Relaxed structures: Pm-3m YPd3(111) on Fm-3m Au(111)

1 cell of YPd3(111) on 4 of Au(111), with [1-10] along [10-1]; the film is strained by +0.7% and +0.7% in the plane and −0.4% along its normal. The learned potential PET-MAD placed the film on the substrate, for up to three pairs of terminations. DFT then relaxed up to 6 Å on each side of the interface, with the rest of the substrate held and the rest of the film rigid, and the same atoms of each slab alone.

The interface (20 Au, 15 Pd and 5 Y atoms), relaxed in r2SCAN+rVV10:
40
Lattice="5.8147 0 0 -2.9074 5.0357 0 0 0 34.56" pbc="T T F"
Au 0.001 1.676 6.629
Au 2.909 1.676 6.629
Au -1.452 4.194 6.629
Au 1.455 4.194 6.629
Au 1.454 2.514 9.057
Au 4.361 2.514 9.057
Au 0 5.032 9.057
Au 2.908 5.032 9.057
Au 1.454 0.839 11.428
Au 4.361 0.839 11.428
Au 0 3.357 11.428
Au 2.907 3.357 11.428
Au -1.443 4.192 13.745
Au 0.011 1.675 13.793
Au 2.92 1.673 13.791
Au 1.464 4.191 13.793
Au -1.439 2.527 16.165
Au 1.469 2.511 16.167
Au -2.879 5.021 16.176
Au 0.001 5.022 16.165
Pd 1.46 0.864 18.481
Pd 0.025 3.345 18.48
Pd 2.891 3.342 18.481
Y 4.365 0.839 18.617
Pd 0.02 1.685 20.843
Pd 2.898 1.686 20.847
Y -1.449 4.195 20.822
Pd 1.459 4.178 20.843
Pd 0.003 0 23.176
Pd 2.91 0 23.176
Pd -1.451 2.518 23.176
Y 1.457 2.518 23.176
Pd 1.453 0.829 25.517
Y 4.358 0.841 25.504
Pd -0.01 3.365 25.517
Pd 2.921 3.369 25.517
Pd 0.001 1.681 27.79
Pd 2.903 1.687 27.79
Pd 1.455 4.199 27.789
Y -1.449 4.203 27.88

The strained slab of Pm-3m YPd3(111) alone (15 Pd and 5 Y atoms), relaxed in r2SCAN+rVV10:
20
Lattice="5.8147 0 0 -2.9074 5.0357 0 0 0 23.04" pbc="T T F"
Y 4.35 0.846 6.833
Pd 1.443 0.857 6.907
Pd 0.009 3.35 6.908
Pd 2.884 3.353 6.907
Pd -0.022 1.671 9.181
Pd 2.911 1.674 9.182
Y -1.46 4.197 9.188
Pd 1.447 4.217 9.181
Pd 2.903 0 11.521
Pd 5.81 0 11.521
Y 1.449 2.518 11.521
Pd 4.357 2.518 11.521
Y 4.351 0.841 13.849
Pd 1.446 0.829 13.862
Pd -0.018 3.365 13.862
Pd 2.914 3.369 13.862
Pd -0.006 1.681 16.135
Pd 2.896 1.687 16.135
Pd 1.448 4.199 16.134
Y -1.456 4.203 16.225
